Relaxed structures: MnB

Biaxial strain was applied to MnB in the (001) plane. Positive strain is tensile. The atoms and the rest of the lattice relaxed, so that the only stress is the imposed one.

MnB (Cmcm), +1% biaxial strain in the (001) plane, spin-polarized, relaxed in PBEsol (our DFT code):
{"group": "Cmcm", "cell": {"a": 2.942, "b": 7.607, "c": 2.915}, "sites": [["B", "4c", 0, 0.4308, 0.75], ["Mn", "4c", 0, 0.1422, 0.75]]}

MnB (Cmcm), +1% biaxial strain in the (001) plane, spin-polarized, relaxed in r2SCAN (VASP) (doubtful):
{"group": "Cmcm", "cell": {"a": 3.004, "b": 7.707, "c": 2.931}, "sites": [["B", "4c", 0, 0.4318, 0.75], ["Mn", "4c", 0, 0.1444, 0.75]]}

MnB (Cmcm), +2% biaxial strain in the (001) plane, spin-polarized, relaxed in PBEsol (our DFT code):
{"group": "Cmcm", "cell": {"a": 2.971, "b": 7.682, "c": 2.896}, "sites": [["B", "4c", 0, 0.4308, 0.25], ["Mn", "4c", 0, 0.1422, 0.25]]}

MnB (Cmcm), +2% biaxial strain in the (001) plane, spin-polarized, relaxed in r2SCAN (VASP) (doubtful):
{"group": "Cmcm", "cell": {"a": 3.033, "b": 7.784, "c": 2.919}, "sites": [["B", "4c", 0, 0.4322, 0.25], ["Mn", "4c", 0, 0.1447, 0.25]]}

MnB (Cmcm), +3% biaxial strain in the (001) plane, spin-polarized, relaxed in PBEsol (our DFT code):
{"group": "Cmcm", "cell": {"a": 3.0, "b": 7.757, "c": 2.877}, "sites": [["B", "4c", 0, 0.4308, 0.25], ["Mn", "4c", 0, 0.1421, 0.25]]}

MnB (Cmcm), +3% biaxial strain in the (001) plane, spin-polarized, relaxed in r2SCAN (VASP) (doubtful):
{"group": "Cmcm", "cell": {"a": 3.063, "b": 7.86, "c": 2.908}, "sites": [["B", "4c", 0, 0.4326, 0.25], ["Mn", "4c", 0, 0.1451, 0.25]]}

MnB (Cmcm), +3% biaxial strain in the (001) plane, other dimensions held, spin-polarized, relaxed in PBEsol (our DFT code):
{"group": "Cmcm", "cell": {"a": 3.0, "b": 7.757, "c": 2.936}, "sites": [["B", "4c", 0, 0.4314, 0.25], ["Mn", "4c", 0, 0.142, 0.25]]}

MnB (Cmcm), +3% biaxial strain in the (001) plane, other dimensions held, spin-polarized, relaxed in r2SCAN (VASP) (doubtful):
{"group": "Cmcm", "cell": {"a": 3.063, "b": 7.86, "c": 2.945}, "sites": [["B", "4c", 0, 0.433, 0.25], ["Mn", "4c", 0, 0.1451, 0.25]]}
